Relaxed structures from a DFT study of the ligand transfer F* + SiCl4 → Cl* + SiFCl3, which hands Cl to a top Zn atom (originally bonded to 4 F and 1 O) on fluorinated wurtzite ZnO(10-10), with 11.9 F per nm²

They can include metastable forms and reference structures, such as a clean host or a free molecule. Learned potentials proposed many of the starting structures, and made any amorphous part.

A slab (Cl4F32O48SiZn64), relaxed in r2SCAN+rVV10 with the first 72 atoms held:
149
Lattice="12.232 0 0 -5.4269 10.9622 0 0 0 30" pbc="T T F"
F 7.604 2.604 6
F 3.189 5.344 6
F -1.225 8.085 6
F 6.592 10.825 6
F 5.708 0.108 6.566
F 1.293 2.848 6.566
F 9.11 5.589 6.566
F 4.696 8.329 6.566
Zn 0.763 1.065 7.164
Zn 8.58 3.806 7.164
Zn 4.166 6.546 7.164
Zn -0.249 9.287 7.164
Zn 6.806 1.475 7.353
Zn 2.391 4.216 7.353
Zn -2.023 6.957 7.353
Zn 5.794 9.697 7.353
O 2.419 0.333 7.753
O 10.237 3.073 7.753
O 5.822 5.814 7.753
O 1.407 8.554 7.753
F 8.484 0.379 7.923
F 4.069 3.119 7.923
F -0.345 5.86 7.923
F 7.472 8.6 7.923
O 11.643 0.29 8.563
Zn 10.093 1.431 8.645
O 7.228 3.031 8.563
Zn 5.678 4.171 8.645
O 2.813 5.771 8.563
Zn 1.264 6.912 8.645
O -1.601 8.512 8.563
Zn -3.151 9.652 8.645
Zn 3.641 1.34 8.679
Zn -0.774 4.081 8.679
Zn 7.043 6.822 8.679
Zn 2.629 9.562 8.679
F 5.519 0.695 8.988
F 1.105 3.436 8.988
F 8.922 6.176 8.988
F 4.507 8.917 8.988
Zn 12.2 0.006 10.413
Zn 7.785 2.747 10.413
Zn 3.371 5.487 10.413
Zn -1.044 8.228 10.413
O 9.46 1.704 10.505
O 5.045 4.444 10.505
O 0.63 7.185 10.505
O -3.784 9.925 10.505
O 3.331 1.725 10.573
O -1.083 4.466 10.573
O 6.734 7.206 10.573
O 2.319 9.947 10.573
Zn 6.114 0.017 10.766
Zn 1.699 2.757 10.766
Zn -2.716 5.498 10.766
Zn 5.102 8.238 10.766
Zn 9.171 0.023 11.44
Zn 10.832 2.724 11.447
Zn 4.756 2.763 11.44
Zn 0.342 5.504 11.44
Zn 6.417 5.465 11.447
Zn -4.073 8.244 11.44
Zn 2.002 8.205 11.447
Zn -2.412 10.946 11.447
O 0.27 1.677 11.48
O 6.446 1.766 11.519
O 8.087 4.417 11.48
O 2.031 4.507 11.519
O -2.384 7.247 11.519
O 3.673 7.158 11.48
O -0.742 9.898 11.48
O 5.433 9.988 11.519
O 2.486 0.295 13.344
O 8.663 0.392 13.308
Zn 0.798 1.321 13.343
O 10.296 3.033 13.341
O 4.257 3.128 13.315
Zn 8.61 4.063 13.348
O 5.887 5.769 13.349
O -0.161 5.869 13.31
Zn 4.206 6.81 13.344
O 1.469 8.513 13.344
O 7.654 8.61 13.307
Zn -0.214 9.547 13.347
Zn 6.983 1.411 13.378
Zn 2.576 4.146 13.372
Zn -1.839 6.886 13.372
Zn 5.982 9.639 13.371
Zn -0.5 4.117 14.047
Zn 7.321 6.858 14.047
Zn 2.901 9.599 14.048
Zn 3.916 1.379 14.062
O 5.551 0.337 14.216
O 1.135 3.074 14.194
O 8.955 5.819 14.207
O 4.545 8.571 14.19
O 11.683 0.334 14.346
O 7.258 3.075 14.343
O 2.858 5.811 14.321
O -1.571 8.555 14.328
Zn 10 1.366 14.421
Zn 5.579 4.109 14.445
Zn 1.181 6.841 14.427
Zn -3.246 9.59 14.419
F 3.319 2.058 15.842
F -1.102 4.759 15.833
F 6.728 7.536 15.829
F 2.32 10.27 15.835
Zn 1.428 2.699 16.086
Zn 9.257 5.432 16.098
Zn 4.852 8.208 16.085
Zn 0.431 10.915 16.11
Zn 0.093 0.063 16.201
Zn 7.899 2.79 16.196
Zn 3.487 5.543 16.184
Zn -0.938 8.26 16.174
O 9.452 1.653 16.272
O 5.022 4.391 16.307
O 0.604 7.121 16.269
O -3.794 9.869 16.271
F 1.825 4.509 16.773
F 6.285 1.728 16.873
F -2.553 7.207 16.875
F 5.287 9.961 16.897
O 3.588 7.231 16.979
O 0.243 1.713 17.081
O 8.052 4.444 17.066
O -0.757 9.896 17.068
Zn 9.034 0.095 17.475
Zn 4.612 2.819 17.5
Zn 0.2 5.574 17.481
Zn 8.012 8.301 17.46
Zn 10.808 2.435 17.658
Zn 6.398 5.153 17.685
Zn 1.955 7.931 17.65
Zn -2.422 10.604 17.657
F 3.573 1.398 18.26
F -0.896 4.214 18.272
F 6.91 6.945 18.261
F 2.51 9.699 18.272
F 9.85 1.218 18.825
F 5.53 3.866 18.848
F 1.003 6.72 18.83
F -3.396 9.401 18.823
Cl 2.361 3.825 19.722
Cl 4.188 6.596 20.025
Si 3.262 5.101 21.032
Cl 4.615 4.073 22.116
Cl 1.848 5.879 22.238

A slab (Cl4F32O48SiZn64), relaxed in r2SCAN+rVV10 with the first 72 atoms held:
149
Lattice="12.232 0 0 -5.4269 10.9622 0 0 0 30" pbc="T T F"
F 7.604 2.604 6
F 3.189 5.344 6
F -1.225 8.085 6
F 6.592 10.825 6
F 5.708 0.108 6.566
F 1.293 2.848 6.566
F 9.11 5.589 6.566
F 4.696 8.329 6.566
Zn 0.763 1.065 7.164
Zn 8.58 3.806 7.164
Zn 4.166 6.546 7.164
Zn -0.249 9.287 7.164
Zn 6.806 1.475 7.353
Zn 2.391 4.216 7.353
Zn -2.023 6.957 7.353
Zn 5.794 9.697 7.353
O 2.419 0.333 7.753
O 10.237 3.073 7.753
O 5.822 5.814 7.753
O 1.407 8.554 7.753
F 8.484 0.379 7.923
F 4.069 3.119 7.923
F -0.345 5.86 7.923
F 7.472 8.6 7.923
O 11.643 0.29 8.563
Zn 10.093 1.431 8.645
O 7.228 3.031 8.563
Zn 5.678 4.171 8.645
O 2.813 5.771 8.563
Zn 1.264 6.912 8.645
O -1.601 8.512 8.563
Zn -3.151 9.652 8.645
Zn 3.641 1.34 8.679
Zn -0.774 4.081 8.679
Zn 7.043 6.822 8.679
Zn 2.629 9.562 8.679
F 5.519 0.695 8.988
F 1.105 3.436 8.988
F 8.922 6.176 8.988
F 4.507 8.917 8.988
Zn 12.2 0.006 10.413
Zn 7.785 2.747 10.413
Zn 3.371 5.487 10.413
Zn -1.044 8.228 10.413
O 9.46 1.704 10.505
O 5.045 4.444 10.505
O 0.63 7.185 10.505
O -3.784 9.925 10.505
O 3.331 1.725 10.573
O -1.083 4.466 10.573
O 6.734 7.206 10.573
O 2.319 9.947 10.573
Zn 6.114 0.017 10.766
Zn 1.699 2.757 10.766
Zn -2.716 5.498 10.766
Zn 5.102 8.238 10.766
Zn 9.171 0.023 11.44
Zn 10.832 2.724 11.447
Zn 4.756 2.763 11.44
Zn 0.342 5.504 11.44
Zn 6.417 5.465 11.447
Zn -4.073 8.244 11.44
Zn 2.002 8.205 11.447
Zn -2.412 10.946 11.447
O 0.27 1.677 11.48
O 6.446 1.766 11.519
O 8.087 4.417 11.48
O 2.031 4.507 11.519
O -2.384 7.247 11.519
O 3.673 7.158 11.48
O -0.742 9.898 11.48
O 5.433 9.988 11.519
O 2.482 0.292 13.344
O 8.667 0.389 13.307
Zn 0.799 1.325 13.347
O 10.303 3.035 13.344
O 4.249 3.133 13.308
Zn 8.615 4.061 13.343
O 5.881 5.774 13.341
O -0.157 5.869 13.315
Zn 4.195 6.804 13.348
O 1.472 8.509 13.349
O 7.656 8.61 13.31
Zn -0.209 9.55 13.344
Zn 6.995 1.417 13.371
Zn 2.569 4.152 13.378
Zn -1.839 6.887 13.373
Zn 5.979 9.627 13.372
Zn 3.914 1.378 14.049
Zn 7.318 6.857 14.047
Zn 2.906 9.598 14.047
Zn -0.499 4.12 14.06
O 5.557 0.349 14.19
O 1.136 3.077 14.215
O 8.953 5.815 14.195
O 4.541 8.559 14.207
O 11.674 0.332 14.329
O 7.267 3.076 14.345
O 2.843 5.816 14.344
O -1.557 8.552 14.322
Zn 9.999 1.367 14.419
Zn 5.585 4.108 14.422
Zn 1.164 6.85 14.446
Zn -3.234 9.582 14.426
F 3.33 2.048 15.834
F -1.094 4.798 15.841
F 6.717 7.506 15.832
F 2.313 10.274 15.83
Zn 1.441 2.694 16.109
Zn 9.249 5.439 16.087
Zn 4.842 8.175 16.099
Zn 0.437 10.947 16.084
Zn 0.075 0.041 16.176
Zn 7.909 2.804 16.199
Zn 3.483 5.533 16.197
Zn -0.928 8.283 16.184
O 9.448 1.647 16.27
O 5.035 4.394 16.273
O 0.607 7.131 16.308
O -3.81 9.864 16.268
F -2.589 7.25 16.774
F 6.297 1.739 16.893
F 1.87 4.468 16.874
F 5.264 9.949 16.878
O -0.824 9.97 16.982
O 0.252 1.677 17.068
O 8.059 4.454 17.078
O 3.637 7.186 17.066
Zn 9.021 0.079 17.461
Zn 4.618 2.835 17.474
Zn 0.197 5.559 17.502
Zn 8.016 8.314 17.477
Zn 10.817 2.384 17.657
Zn 6.393 5.176 17.658
Zn 1.982 7.894 17.687
Zn -2.457 10.671 17.65
F 3.521 1.477 18.271
F -0.851 4.143 18.259
F 6.918 6.955 18.27
F 2.49 9.687 18.263
F 9.843 1.182 18.823
F 5.441 3.954 18.824
F 1.118 6.604 18.85
F -3.409 9.456 18.828
Cl -2.07 6.57 19.731
Cl -0.238 9.338 20.027
Si -1.234 7.891 21.038
Cl -2.698 8.726 22.143
Cl 0.054 6.894 22.225
